Relaxed structures: amorphous SiO2/HfO2 with an oxide layer of 75% Mg and 25% U

Each slab has the added oxide between SiO2 below and HfO2 above. Learned potentials melted, quenched and relaxed it. DFT then relaxed only its middle, for up to 12 steps.

A slab (Hf24Mg6O108Si24U2), relaxed in r2SCAN:
164
Lattice="10.5 0 0 0 10.5 0 0 0 29" pbc="T T F"
O 4.412 6.795 5.407
O 7.144 5.593 5.508
O 6.762 8.245 5.547
O 9.366 8.758 5.555
O 7.743 0.365 5.741
O 1.712 7.989 5.737
O 1.966 5.513 5.943
Si 6.051 6.814 5.922
O 9.973 4.476 5.99
Si 2.872 6.86 6.128
Si 7.913 9.271 6.136
O 7.751 3.126 6.286
Si 8.308 4.665 6.312
O 5.55 1.588 6.417
Si 0.274 8.526 6.375
Si 7.18 1.645 6.616
Si 0.908 4.649 6.849
O 0.64 10.018 6.866
O 3.124 0.401 6.968
O 1.903 3.441 7.372
Si 4.538 0.977 7.535
O 5.881 6.712 7.534
O 10.245 7.582 7.575
O 8.402 5.485 7.709
O 3.268 7.054 7.705
Si 1.796 0.036 7.837
O 7.734 9.245 7.784
O 4.245 4.676 7.91
O 7.498 1.3 8.194
O 0.429 5.288 8.281
Si 4.544 6.226 8.292
Si 3.195 3.532 8.384
Si 9.655 6.299 8.36
O 5.365 10.351 8.385
O 4.045 2.17 8.493
O 1.057 1.199 8.732
Si 6.973 10.341 8.743
O 2.264 9.379 8.883
O 2.951 3.903 9.93
O 4.591 6.552 9.851
O 9.388 6.605 9.908
Si 0.479 1.302 10.259
O 7.299 10.004 10.284
Si 1.748 9.198 10.429
O 9.539 1.847 10.779
O 6.872 7.453 10.759
O 1.083 7.773 10.801
O 0.576 10.271 10.762
O 1.407 2.307 11.074
Si 2.861 2.938 11.211
Si 5.507 6.659 11.162
Si 10.097 7.231 11.226
O 3.844 1.635 11.332
Si 7.577 8.785 11.326
O 2.986 9.592 11.388
O 9.138 8.516 11.643
O 5.754 5.207 11.766
O 4.772 7.646 12.245
Si 3.442 0.366 12.279
Si 9.309 2.13 12.398
O 2.995 3.902 12.483
O 10.161 6.267 12.501
O 8.284 3.376 12.558
O 6.917 9.085 12.808
O 8.7 0.729 12.98
O 5.592 2.417 13.167
Si 5.358 8.765 13.25
O 4.685 10.259 13.161
O 2.31 0.868 13.297
O 0.017 2.644 13.372
U 6.364 4.069 13.498
Mg 9.5 4.673 13.523
Si 2.791 4.743 13.828
O 2.311 6.268 13.757
O 7.502 5.428 14.021
Mg 0.528 6.861 14.208
O 4.309 4.963 14.492
U 8.945 9.936 14.59
O 5.179 8.211 14.745
Hf 1.508 1.819 14.791
O 1.791 3.872 14.78
O 0.417 8.753 14.752
Mg 5.372 1.51 14.999
Mg 3.668 6.94 15.05
O 10.194 0.782 15.21
O 10.223 5.377 15.214
O 8.071 8.461 15.26
O 6.212 3.316 15.494
O 3.588 2.297 15.563
O 7.524 0.417 15.809
O 2.115 0.066 15.924
Si 1.374 9.119 16.053
O 2.424 7.904 16.173
Mg 6.1 9.222 16.154
O 4.927 0.277 16.44
Hf 4.48 4.148 16.506
Hf 0.773 4.557 16.645
O 2.858 5.386 16.69
O 1.48 2.405 17.213
Hf 3.36 1.098 17.301
O 5.932 5.263 17.283
O 0.505 9.168 17.396
Mg 7.762 4.175 17.456
O 9.715 3.556 17.562
O 0.626 6.159 17.833
Hf 7.678 0.65 17.911
O 6.751 9.39 17.939
O 6.895 2.439 17.968
O 4.113 2.944 18.055
Hf 2.611 7.014 18.214
O 3.918 8.55 18.285
O 9.45 0.697 18.724
O 8.143 5.562 18.805
Hf 0.346 2.39 18.994
O 4.18 0.675 19.134
O 3.947 5.917 19.062
Hf 5.914 5.904 19.247
Hf 0.123 9.431 19.337
Hf 5.454 2.327 19.424
Hf 9.885 6.13 19.43
Hf 5.31 9.406 19.355
O 9.309 7.99 19.498
O 1.304 0.706 19.74
O 0.873 4.144 19.743
O 6.646 0.656 19.813
O 1.46 7.797 19.767
O 6.295 4.093 19.942
O 6.338 7.722 19.911
O 0.053 2.439 21.473
O 5.299 2.441 21.497
O 0.052 5.938 21.473
O 5.298 5.94 21.495
O 0.052 9.438 21.473
O 5.298 9.439 21.497
O 2.581 2.433 21.682
O 7.826 2.442 21.68
O 2.58 5.934 21.679
O 7.825 5.939 21.681
O 2.581 9.435 21.682
O 7.823 9.44 21.683
Hf 1.467 0.684 21.961
Hf 6.711 0.691 21.978
Hf 1.466 4.184 21.958
Hf 6.711 4.189 21.979
Hf 1.466 7.685 21.958
Hf 6.711 7.689 21.978
Hf 4.046 2.433 23.08
Hf 9.303 2.439 23.06
Hf 4.045 5.934 23.078
Hf 9.303 5.938 23.06
Hf 4.046 9.434 23.08
Hf 9.302 9.438 23.06
O 0.094 0.689 23.428
O 0.097 4.185 23.428
O 0.095 7.689 23.427
O 2.898 0.683 23.501
O 5.341 0.687 23.452
O 8.155 0.692 23.495
O 2.898 4.184 23.495
O 5.342 4.187 23.454
O 8.157 4.191 23.496
O 2.898 7.683 23.496
O 5.342 7.685 23.453
O 8.156 7.688 23.495

A slab (Hf24Mg6O108Si24U2), relaxed in r2SCAN:
164
Lattice="10.5 0 0 0 10.5 0 0 0 29" pbc="T T F"
O 4.008 6.889 5.399
O 0.987 2.714 5.537
O 1.86 5.415 5.526
O 1.375 8.033 5.583
O 0.278 0.039 5.73
O 5.607 4.732 5.77
O 6.736 7.254 5.784
O 9.162 8.438 5.937
Si 2.464 6.873 5.996
O 5.872 1.86 6.12
Si 5.41 6.345 6.093
Si 0.933 4.253 6.159
Si 0.179 8.973 6.236
O 9.908 4.815 6.264
Si 1.073 1.298 6.389
O 6.916 9.828 6.383
O 2.594 0.757 6.61
Si 6.163 3.413 6.587
O 7.766 3.491 6.605
Si 7.649 8.38 6.575
Si 6.219 0.589 7.117
Si 8.824 4.387 7.405
O 2.664 7.051 7.616
O 1.383 4.031 7.688
O 5.21 6.527 7.692
O 4.829 0.07 7.813
O 0.377 8.959 7.835
O 0.527 1.597 7.919
Si 3.307 0.58 8.065
O 5.564 3.476 8.088
O 8.032 5.595 8.085
O 7.292 1.156 8.229
O 7.77 8.082 8.185
Si 3.836 6.4 8.543
O 9.531 3.603 8.645
O 3.392 2.081 8.688
Si 0.557 3.048 8.667
O 3.46 4.846 8.666
Si 4.21 3.451 8.951
O 2.446 10.055 9.027
Si 8.135 6.791 9.165
Si 1.041 9.306 9.239
Mg 5.79 8.081 9.732
Si 7.035 0.712 9.836
O 9.611 6.823 9.816
O 4.105 7.205 9.887
O 1.409 7.937 10.079
O 6.564 9.73 10.056
O 0.096 10.215 10.118
O 1.08 3.115 10.181
O 7.053 6.768 10.326
O 5.831 1.637 10.437
O 4.389 3.631 10.58
O 8.242 1.035 10.934
Si 0.327 7.017 10.868
O 0.918 5.57 11.292
Si 5.495 2.848 11.437
Si 0.685 3.97 11.523
O 6.83 3.754 11.668
O 9.555 3.807 11.711
Mg 0.371 9.911 11.893
O 10.429 7.917 12.168
Si 8.127 0.704 12.516
Si 8.195 3.666 12.502
O 1.496 3.349 12.735
O 4.869 2.4 12.891
O 1.903 0.082 13.086
O 6.708 0.175 13.059
Mg 2.908 2.202 13.097
O 9.375 10.342 13.071
O 8.111 2.202 13.314
O 8.143 4.742 13.728
Mg 9.411 8.457 13.653
Mg 5.863 9.296 14.029
Mg 6.159 1.712 14.316
O 3.855 8.909 14.262
O 7.608 8.319 14.439
U 2.262 9.797 14.823
O 0.667 8.341 14.925
O 3.117 1.463 15.046
O 5.647 0.083 15.577
Hf 8.199 4.406 15.607
O 9.154 6.494 15.716
Si 7.773 7.363 15.69
O 0.478 0.423 15.849
O 6.649 3.195 15.85
O 1.987 6.078 15.761
O 9.563 2.856 15.856
O 6.537 6.34 15.863
O 8.316 0.304 16.107
Si 9.586 1.244 16.12
Si 3.009 2.242 16.432
O 2.125 3.563 16.404
U 0.835 7.057 16.665
O 2.275 9.029 16.942
O 7.671 8.207 17.143
Hf 6.626 10.136 17.146
O 4.361 2.229 17.348
O 2.131 1.397 17.633
O 7.571 4.915 17.617
O 10.337 5.022 17.661
O 5.153 8.502 17.714
O 10.266 8.507 17.677
O 9.945 1.446 17.813
O 4.878 5.048 17.803
Hf 0.725 3.279 17.859
Hf 6.154 3.338 17.883
Hf 6.125 6.687 17.896
O 6.83 1.444 18.013
Hf 0.872 10.257 18.022
O 2.478 6.806 18.609
O 2.264 3.53 19.144
Hf 3.646 8.544 19.07
Hf 3.605 1.493 19.241
Hf 8.887 5.027 19.217
Hf 3.475 5.14 19.223
Hf 8.826 8.37 19.216
O 7.662 10 19.158
Hf 8.448 1.422 19.31
O 7.546 6.768 19.338
O 7.594 3.289 19.439
O 2.325 10.123 19.373
O 10.104 3.263 19.648
O 4.794 10.402 19.576
O 4.83 3.169 19.681
O 10.061 6.733 19.719
O 4.812 6.816 19.691
O 10.127 10.222 19.671
O 3.683 1.509 21.322
O 8.933 1.512 21.311
O 3.683 5.008 21.322
O 8.937 5.014 21.308
O 3.679 8.516 21.323
O 8.933 8.523 21.308
O 0.965 1.513 21.514
O 6.211 1.51 21.516
O 0.965 5.011 21.51
O 6.211 5.013 21.509
O 0.962 8.515 21.515
O 6.209 8.513 21.509
Hf 5.098 3.261 21.802
Hf 10.35 3.261 21.793
Hf 5.096 6.762 21.803
Hf 10.352 6.762 21.791
Hf 5.094 10.262 21.805
Hf 10.348 10.265 21.796
Hf 2.434 1.51 22.908
Hf 7.688 1.511 22.899
Hf 2.433 5.008 22.906
Hf 7.687 5.013 22.893
Hf 2.433 8.512 22.909
Hf 7.686 8.514 22.895
O 1.286 3.262 23.329
O 3.731 3.258 23.279
O 6.542 3.266 23.324
O 8.981 3.264 23.264
O 1.289 6.76 23.324
O 3.731 6.761 23.279
O 6.543 6.764 23.322
O 8.984 6.765 23.261
O 1.287 10.263 23.329
O 3.73 10.261 23.284
O 6.541 10.26 23.328
O 8.982 10.265 23.271

A slab (Hf24Mg6O108Si24U2), relaxed in r2SCAN:
164
Lattice="10.5 0 0 0 10.5 0 0 0 29" pbc="T T F"
O 7.545 0.778 5.386
O 10.329 0.141 5.502
O 1.851 8.677 5.614
O 4.796 1.503 5.73
O 2.401 5.958 5.831
O 2.276 0.732 5.88
O 6.737 3.185 5.898
Si 8.825 0.057 6.114
Si 6.364 1.635 6.143
O 4.416 7.71 6.115
O 8.548 8.969 6.109
Si 1.202 10.078 6.207
O 6.147 5.694 6.309
Si 2.773 7.508 6.267
O 2.776 3.269 6.39
Si 3.366 1.736 6.497
O 0.393 4.509 6.846
Si 2.027 4.667 6.799
Si 6.69 4.343 7.01
O 9.346 6.672 7.05
Si 5.548 6.995 7.071
Si 8.456 7.984 7.375
O 8.913 0.657 7.646
O 8.212 4.478 7.553
O 6.854 7.806 7.583
O 6.475 1.238 7.725
Si 9.656 5.201 7.661
O 0.888 9.844 7.798
O 2.497 7.604 7.866
O 3.584 1.217 8.012
O 5.593 3.934 8.152
O 2.55 5.073 8.287
O 4.798 6.534 8.431
Si 7.773 1.135 8.708
O 9.142 8.653 8.679
Si 3.217 6.475 8.777
Si 0.05 9.358 9.1
O 10.115 5.268 9.209
O 8.311 2.546 9.35
Si 3.987 1.076 9.551
Si 5.394 3.729 9.744
O 0.713 8.151 9.918
O 5.184 2.118 9.958
O 10.443 0.168 10.064
O 7.491 0.299 10.111
O 4.35 10.063 10.091
O 2.637 1.505 10.357
O 4.128 4.388 10.447
O 6.746 4.403 10.368
O 2.924 6.587 10.377
Si 7.992 3.43 10.689
Si 10.481 5.149 10.773
O 1.459 4.489 10.975
Si 2.939 5.148 11.217
O 9.325 4.105 11.328
O 2.203 9.147 11.41
Si 3.751 9.508 11.535
O 10.493 6.536 11.585
Si 0.97 7.967 11.574
Si 10.464 0.105 11.66
Si 7.551 0.837 11.671
O 7.333 2.434 11.785
Si 2.63 1.526 11.967
O 9.151 0.876 12.216
O 10.26 9.076 12.157
O 1.075 1.078 12.405
O 3.735 0.425 12.456
O 4.532 8.537 12.53
O 3.027 2.914 12.552
O 6.8 0.07 12.83
O 3.213 5.502 12.774
O 1.425 7.629 13.208
Mg 10.187 2.228 13.559
Mg 3.349 7.317 13.694
Mg 5.125 10.046 13.819
Hf 2.532 4.026 14.143
O 8.13 7.423 14.148
O 0.697 3.699 14.188
Hf 10.029 7.995 14.175
Mg 8.015 0.128 14.51
O 9.104 1.677 14.992
O 9.712 9.666 14.98
O 6.332 2.886 15.09
O 4.794 7.073 15.065
O 3.521 9.804 15.066
O 3.648 2.837 15.317
O 6.438 9.681 15.356
Hf 6.739 7.635 15.482
Mg 8.138 3.165 15.629
O 9.189 4.822 15.588
O 2.515 5.518 15.554
O 0.054 7.116 15.873
Si 5.097 2.655 16.019
O 1.526 0.935 16.108
Hf 4.312 5.652 16.439
Mg 10.081 0.526 16.493
O 6.429 5.806 16.497
U 0.23 5.303 16.629
U 3.019 10.457 16.813
O 5.098 1.251 16.881
O 0.928 3.564 17.298
O 5.015 3.757 17.305
O 7.489 8.303 17.252
O 8.289 0.5 17.409
O 1.551 9.041 17.38
O 8.134 3.227 17.594
O 4.666 9.204 17.598
Hf 6.52 10.236 17.606
Hf 7.144 4.916 18.148
O 3.92 6.498 18.062
O 8.887 5.957 18.223
O 1.203 6.163 18.18
O 10.412 1.12 18.514
O 2.979 1.206 18.544
Hf 8.55 1.917 18.997
Hf 1.237 2.539 19.046
Hf 8.206 7.662 19.041
Hf 1.297 7.96 18.975
O 6.442 1.173 19.099
Hf 4.771 2.439 19.067
Hf 4.864 7.838 19.137
O 6.501 6.491 19.27
O 9.972 8.619 19.489
O 6.581 9.04 19.497
O 9.978 3.41 19.642
O 3.08 3.519 19.585
O 6.343 3.723 19.589
O 3.052 8.683 19.64
O 1.266 2.381 21.211
O 4.767 2.38 21.208
O 8.269 2.382 21.206
O 1.259 7.632 21.203
O 4.768 7.63 21.203
O 8.278 7.632 21.203
O 1.264 4.906 21.4
O 4.766 4.905 21.4
O 8.267 4.908 21.395
O 1.266 10.159 21.398
O 4.767 10.156 21.399
O 8.269 10.159 21.395
Hf 3.014 3.791 21.693
Hf 6.517 3.792 21.69
Hf 10.015 3.789 21.691
Hf 3.014 9.045 21.687
Hf 6.52 9.043 21.685
Hf 10.017 9.04 21.689
Hf 1.266 1.125 22.793
Hf 4.768 1.127 22.79
Hf 8.269 1.126 22.789
Hf 1.264 6.379 22.788
Hf 4.767 6.378 22.787
Hf 8.268 6.378 22.786
O 3.017 2.421 23.166
O 6.519 2.42 23.161
O 10.013 2.418 23.165
O 3.015 5.231 23.215
O 6.517 5.23 23.214
O 10.014 5.226 23.216
O 3.013 7.671 23.155
O 6.519 7.67 23.155
O 10.017 7.669 23.166
O 3.016 10.479 23.214
O 6.518 10.478 23.213
O 10.017 10.475 23.216

A slab (Hf24Mg6O108Si24U2), relaxed in r2SCAN:
164
Lattice="10.5 0 0 0 10.5 0 0 0 29" pbc="T T F"
O 3.939 5.173 5.481
O 6.318 6.711 5.459
O 8.316 8.392 5.637
O 1.421 1.264 5.713
O 9.181 1.003 5.779
O 1.202 4.577 5.777
O 3.978 0.631 5.913
O 5.67 9.144 5.945
O 0.269 9.429 5.913
O 8.992 4.563 5.975
O 10.44 6.802 5.985
O 6.534 1.057 6.137
Si 5.37 5.598 6.15
Si 6.825 8.054 6.22
Si 0.126 0.5 6.296
O 6.305 4.277 6.307
Si 9.786 8.22 6.343
Si 2.709 4.539 6.369
Si 10.389 5.257 6.458
Si 5.329 0.082 6.588
Si 2.78 1.459 6.582
O 3.137 3.019 6.666
Si 7.97 1.132 6.86
Si 7.769 4.099 6.965
O 8.038 2.604 7.495
O 4.993 6.322 7.551
O 2.613 5.385 7.753
O 7.034 8.044 7.849
O 0.086 0.824 7.908
O 9.595 8.329 7.959
O 8.042 10.459 7.972
O 2.591 0.856 8.083
O 10.423 5.112 8.092
O 5.168 0.045 8.211
O 7.86 4.992 8.315
Si 8.206 8.943 8.537
Si 3.793 6.082 8.594
Si 1.27 0.757 9.009
Si 9.235 4.966 9.184
O 3.04 7.376 9.258
O 4.908 2.425 9.448
O 1.539 9.709 9.492
Si 5.066 0.736 9.737
O 9.478 3.459 9.709
O 4.298 5.021 9.731
O 1.103 1.859 10.132
Si 1.956 8.291 10.11
O 8.366 8.745 10.105
Si 4.494 3.607 10.405
O 0.476 7.633 10.405
O 9.013 5.857 10.507
O 3.825 0.268 10.568
O 6.394 0.664 10.739
Si 0.058 2.935 10.768
Si 9.719 8.526 10.995
O 0.956 4.112 11.373
O 10.281 9.957 11.391
O 2.671 8.381 11.597
O 9.671 2.177 11.887
O 4.368 3.514 11.937
Si 8.731 6.116 12.081
O 4.702 6.883 12.258
O 9.094 7.7 12.286
Mg 3.501 10.182 12.342
Si 6.678 0.643 12.387
O 7.152 5.873 12.373
Si 3.242 7.392 12.801
O 8.031 10.348 12.816
O 1.769 0.245 13.071
U 10.371 0.663 13.118
O 6.783 2.119 13.086
O 2.307 6.133 13.096
O 5.356 10.437 13.127
O 9.613 5.335 13.178
Si 5.969 6.611 13.221
Hf 1.012 4.632 13.316
Mg 5.477 3.472 13.491
O 0.941 2.636 13.836
O 6.478 7.949 13.921
O 3.468 8.485 13.994
Mg 8.357 8.766 14.063
O 10.331 9.317 14.202
O 5.457 5.468 14.286
O 9.365 1.223 14.866
Mg 7.597 2.254 14.938
Hf 5.394 9.438 15.012
O 0.662 4.696 15.311
O 5.957 3.358 15.419
O 8.859 3.612 15.532
O 8.74 7.452 15.46
O 1.338 7.271 15.594
U 1.355 9.061 15.629
O 7.203 10.15 15.667
O 1.391 0.47 15.813
Hf 0.182 2.69 15.754
Hf 9.298 5.573 15.786
Si 5.829 4.911 15.857
O 3.96 10.409 15.896
O 7.147 5.626 16.414
O 5.298 8.013 16.506
O 4.541 5.276 16.822
Mg 7.282 7.603 16.801
O 2.03 2.708 16.914
O 10.301 9.375 17.246
Hf 8.469 0.045 17.339
Hf 2.993 0.916 17.282
O 9.949 1.744 17.426
O 4.431 2.24 17.592
O 9.895 5.595 17.585
Hf 3.824 7.268 17.7
O 2.415 8.817 17.651
O 7.306 1.443 18.118
Hf 3.345 3.991 18.08
O 2.411 5.892 18.204
O 7.547 9.015 18.179
O 1.871 0.589 18.907
Hf 5.747 2.007 19.132
Hf 0.417 2.14 19.143
Hf 0.571 5.473 19.128
Hf 0.704 9.269 19.07
O 1.821 3.681 19.292
Mg 5.971 9.111 19.319
O 4.66 7.587 19.362
O 4.872 0.3 19.484
O 4.69 3.773 19.548
O 0.015 7.418 19.543
O 9.88 0.258 19.575
O 9.864 3.824 19.635
O 0.686 2.089 21.244
O 5.937 2.09 21.247
O 0.687 5.598 21.242
O 5.937 5.595 21.246
O 0.688 9.096 21.243
O 5.937 9.095 21.246
O 3.409 2.099 21.44
O 8.659 2.1 21.44
O 3.41 5.598 21.441
O 8.658 5.599 21.438
O 3.409 9.098 21.439
O 8.661 9.097 21.439
Hf 4.525 0.348 21.729
Hf 9.775 0.349 21.727
Hf 4.524 3.849 21.733
Hf 9.772 3.85 21.729
Hf 4.524 7.35 21.73
Hf 9.775 7.348 21.727
Hf 1.939 2.095 22.829
Hf 7.189 2.096 22.83
Hf 1.938 5.597 22.828
Hf 7.189 5.598 22.831
Hf 1.939 9.097 22.828
Hf 7.191 9.097 22.83
O 0.645 0.348 23.2
O 5.896 0.349 23.202
O 0.646 3.85 23.198
O 5.896 3.847 23.204
O 0.645 7.35 23.2
O 5.896 7.351 23.202
O 3.086 0.348 23.253
O 8.337 0.347 23.253
O 3.086 3.847 23.256
O 8.337 3.849 23.256
O 3.086 7.347 23.254
O 8.338 7.346 23.255

A slab (Hf24Mg6O108Si24U2), relaxed in r2SCAN:
164
Lattice="10.5 0 0 0 10.5 0 0 0 29" pbc="T T F"
O 1.486 5.811 5.272
O 2.027 2.975 5.528
O 1.448 0.438 5.565
O 0.643 8.482 5.628
O 9.312 0.175 5.946
O 3.98 1.221 5.943
O 10.128 4.132 6.024
Si 1.259 4.335 5.985
O 6.756 0.891 6.108
Si 1.515 7.2 6.181
O 5.111 9.277 6.189
Si 0.287 9.986 6.187
Si 2.407 1.551 6.261
O 3.102 7.544 6.394
Si 5.26 0.381 6.514
Si 8.188 0.898 6.92
Si 4.492 8.036 7.072
O 8.543 2.497 7.247
O 7.865 5.227 7.201
Si 9.067 4.085 7.28
O 5.612 6.841 7.268
O 1.867 4.511 7.488
O 0.76 6.857 7.587
O 0.387 9.993 7.811
O 2.063 1.444 7.892
O 5.217 0.581 8.114
Si 6.961 6.324 8.067
O 8.077 10.421 8.266
Si 0.943 5.465 8.408
O 10.018 4.666 8.531
O 7.754 7.709 8.499
O 4.125 8.691 8.529
Si 0.948 0.635 8.812
O 10.303 1.748 9.235
Si 7.777 9.165 9.222
Si 4.861 9.972 9.222
O 6.508 5.315 9.283
O 1.629 5.765 9.846
O 6.266 9.337 9.854
O 5.537 2.845 10.121
O 8.247 3.382 10.079
O 1.104 10.289 10.2
Si 6.73 4.015 10.267
O 8.973 9.247 10.273
O 4.29 0.283 10.478
Si 9.636 2.555 10.515
Si 4.493 1.876 10.949
O 2.924 2.29 10.901
O 0.475 7.802 10.887
Si 10.46 9.339 10.915
O 3.207 7.635 11.047
Si 1.838 6.845 11.076
O 0.459 3.344 11.158
O 9.115 1.591 11.691
O 6.505 4.637 11.728
Mg 4.672 8.364 11.939
Si 1.735 2.692 11.973
O 5.168 1.733 12.432
O 8.512 6.188 12.473
O 10.195 9.646 12.471
O 1.488 6.314 12.586
Si 6.989 5.842 12.723
O 5.975 7.132 12.758
Mg 10.118 7.174 12.797
O 2.678 3.635 12.898
O 5.976 9.721 12.936
O 1.117 1.564 12.959
Si 6.003 0.786 13.434
Hf 9.792 0.897 13.442
O 7.526 1.232 13.828
O 3.882 8.32 14.077
O 6.716 5.069 14.159
Si 3 4.124 14.376
O 3.916 5.478 14.381
Mg 8.147 3.847 14.503
Hf 2.319 6.963 14.533
O 0.454 7.936 14.452
U 5.864 8.359 14.691
O 7.741 7.511 14.819
O 5.32 0.68 14.908
O 9.598 2.592 14.891
O 1.59 4.674 14.963
O 9.525 10.14 15.113
O 9.366 5.367 15.237
O 4.008 3.228 15.298
Si 10.409 8.877 15.688
Hf 5.419 4.833 15.792
O 6.866 3.137 15.931
Si 8.568 6.601 15.935
O 5.406 6.979 15.883
Hf 0.15 3.832 16.078
Mg 4.229 1.533 16.232
O 6.959 9.674 16.191
U 7.408 1.1 16.259
O 2.205 6.867 16.362
O 1.163 9.48 16.49
O 9.506 7.779 16.615
O 1.466 2.551 16.75
O 7.494 5.844 16.931
O 4.432 4.949 17.506
O 5.885 1.305 17.58
O 8.791 1.303 17.663
O 9.678 4.399 17.817
O 3.463 0.838 17.883
O 3.906 8.229 17.988
Mg 2.607 6.435 18.18
Hf 2.207 9.38 18.189
Hf 2.156 2.333 18.563
O 1.885 4.579 18.692
O 1.054 0.516 18.824
Hf 7.771 4.995 18.777
O 1.238 7.883 18.942
O 6.401 3.654 19.081
Hf 4.954 0.756 19.414
O 6.256 6.285 19.384
O 6.127 9.712 19.448
Hf 9.787 1.159 19.499
Hf 4.747 4.641 19.45
Hf 5.106 8.002 19.528
Hf 0.126 4.493 19.619
Mg 9.947 8.085 19.64
O 3.815 2.753 19.832
O 0.792 2.653 19.947
O 9.125 6.159 19.871
O 8.877 3.097 19.961
O 3.691 6.38 19.981
O 3.573 9.854 19.995
O 9.091 9.87 19.974
O 4.875 1.097 21.63
O 10.122 1.106 21.618
O 4.879 4.599 21.627
O 10.124 4.604 21.621
O 4.879 8.091 21.633
O 10.127 8.101 21.622
O 2.348 1.092 21.814
O 7.595 1.107 21.822
O 2.349 4.591 21.816
O 7.597 4.609 21.826
O 2.353 8.09 21.821
O 7.597 8.103 21.825
Hf 3.465 2.843 22.107
Hf 8.71 2.856 22.106
Hf 3.467 6.34 22.111
Hf 8.712 6.355 22.11
Hf 3.465 9.843 22.112
Hf 8.71 9.856 22.105
Hf 0.875 1.094 23.202
Hf 6.127 1.102 23.215
Hf 0.876 4.592 23.205
Hf 6.126 4.602 23.217
Hf 0.877 8.092 23.206
Hf 6.128 8.099 23.219
O 2.024 2.84 23.628
O 4.832 2.851 23.584
O 7.275 2.853 23.637
O 10.083 2.852 23.578
O 2.022 6.339 23.629
O 4.829 6.343 23.592
O 10.081 6.35 23.584
O 7.274 6.355 23.643
O 2.02 9.842 23.629
O 4.829 9.849 23.591
O 7.272 9.853 23.634
O 10.079 9.855 23.576

A slab (Hf24Mg6O108Si24U2), relaxed in r2SCAN:
164
Lattice="10.5 0 0 0 10.5 0 0 0 29" pbc="T T F"
O 3.78 10.468 5.338
O 1.109 0.936 5.417
O 9.047 0.356 5.627
O 6.567 9.819 5.597
O 8.426 7.992 5.755
Si 2.573 0.771 6.097
Si 8.095 9.594 6.129
Si 10.237 1.318 6.252
O 10.096 2.97 6.262
O 6.473 6.124 6.254
Si 5.128 10.182 6.262
O 3.135 2.263 6.436
O 8.878 5.301 6.501
Si 7.968 6.648 6.611
O 5.051 3.951 6.781
O 5.435 1.147 6.944
O 4.681 8.892 7.147
Si 4.541 2.48 7.232
Si 9.962 4.317 7.224
Si 5.628 5.337 7.404
O 0.673 5.413 7.503
O 2.347 10.496 7.533
O 8.275 9.634 7.742
O 10.433 0.871 7.806
O 2.32 7.533 7.922
O 4.578 6.407 8.012
O 7.896 7.128 8.18
Si 3.906 7.888 8.161
Si 0.96 6.769 8.397
O 10.276 7.886 8.385
Si 1.273 0.52 8.637
O 6.603 4.826 8.603
O 9.624 3.639 8.671
Si 8.754 8.41 8.693
O 4.354 2.448 8.838
O 1.968 1.705 9.455
O 4.065 8.387 9.669
O 8.996 1.153 9.853
Si 8.981 2.759 9.897
O 1.07 6.351 9.947
O 0.62 10.097 9.867
Si 3.491 1.879 10.076
O 7.409 3.09 10.18
Si 6.933 4.649 10.194
O 8.704 9.017 10.196
O 4.177 0.421 10.349
Si 9.646 10.339 10.511
Si 4.293 9.423 10.898
O 5.712 5.253 11.041
O 8.259 5.316 11.046
O 9.825 3.203 11.21
O 3.498 2.834 11.299
Si 1.37 6.422 11.524
O 5.724 9.01 11.535
Mg 3.983 4.553 11.764
O 2.853 6.082 11.888
Mg 6.105 7.035 11.875
O 3.067 9.2 11.942
Si 9.416 4.562 11.99
O 9.391 0.008 12.131
O 0.214 5.477 12.226
O 0.79 7.811 12.301
Mg 7.232 9.766 12.662
O 1.343 0.41 13.124
O 7.507 7.864 13.187
Si 2.608 9.881 13.332
Si 10.275 0.35 13.515
O 9.005 4.181 13.509
O 5.436 6.419 13.667
O 3.767 4.09 13.756
O 3.889 0.138 13.914
O 6.526 0.565 13.996
O 9.722 1.701 14.19
U 0.386 7.597 14.293
Si 6.528 7.444 14.433
O 2.1 8.758 14.406
O 9.972 9.524 14.417
O 1.679 6.06 14.689
Si 5.276 10.314 14.698
Si 9.221 3.154 14.784
O 5.612 8.745 14.791
U 3.994 5.376 15.03
O 7.806 3.173 15.514
O 7.18 6.7 15.652
Mg 6.284 2.064 15.782
O 10.243 3.686 15.932
O 5.366 3.927 16.008
O 10.182 7.162 16.017
O 5.102 0.477 16.15
Mg 1.163 4.922 16.183
O 4.233 6.853 16.191
Mg 7.159 4.936 16.327
O 3.008 4.571 16.774
O 8.507 5.289 17.797
O 3.472 1.916 17.924
O 8.673 1.852 17.925
O 6.017 2.08 17.867
O 3.476 9.033 17.905
O 8.699 9.001 17.934
O 0.655 1.885 18.005
Hf 4.6 3.626 18.005
O 0.576 5.434 17.95
O 5.745 5.5 18.023
O 0.658 8.966 17.972
O 5.984 8.984 17.965
Hf 4.753 7.408 18.134
Hf 4.617 0.217 18.178
Hf 9.777 3.575 18.201
Hf 9.814 7.264 18.177
Hf 9.857 0.184 18.382
O 3.105 6.987 19.28
Hf 2.052 1.962 19.422
Hf 2.04 8.943 19.399
Hf 7.245 1.95 19.474
O 3.1 3.868 19.455
Hf 1.851 5.422 19.523
Hf 7.188 5.407 19.474
Hf 7.297 8.953 19.474
O 8.362 7.138 19.602
O 3.106 0.202 19.688
O 8.37 3.676 19.701
O 8.406 0.197 19.803
O 0.617 0.166 19.945
O 5.853 0.255 19.867
O 0.553 3.689 19.891
O 5.813 3.677 19.878
O 0.572 7.203 19.885
O 5.844 7.251 19.923
O 1.732 1.95 21.576
O 6.985 1.95 21.581
O 1.735 5.446 21.574
O 6.984 5.452 21.582
O 1.734 8.947 21.576
O 6.987 8.947 21.58
O 4.459 1.953 21.778
O 9.705 1.951 21.769
O 4.457 5.454 21.776
O 9.707 5.454 21.769
O 4.457 8.955 21.778
O 9.709 8.951 21.77
Hf 0.322 0.203 22.058
Hf 5.573 0.203 22.069
Hf 0.321 3.702 22.055
Hf 5.573 3.704 22.066
Hf 0.323 7.202 22.056
Hf 5.571 7.205 22.068
Hf 8.239 1.95 23.163
Hf 2.986 1.952 23.162
Hf 2.985 5.45 23.162
Hf 8.24 5.452 23.163
Hf 8.241 8.949 23.163
Hf 2.984 8.951 23.163
O 1.693 0.202 23.531
O 6.947 0.201 23.538
O 1.692 3.702 23.53
O 6.946 3.704 23.539
O 1.692 7.202 23.531
O 6.945 7.207 23.538
O 4.133 0.203 23.593
O 9.388 0.201 23.585
O 4.133 3.702 23.59
O 9.386 3.702 23.582
O 4.131 7.202 23.591
O 9.388 7.2 23.587
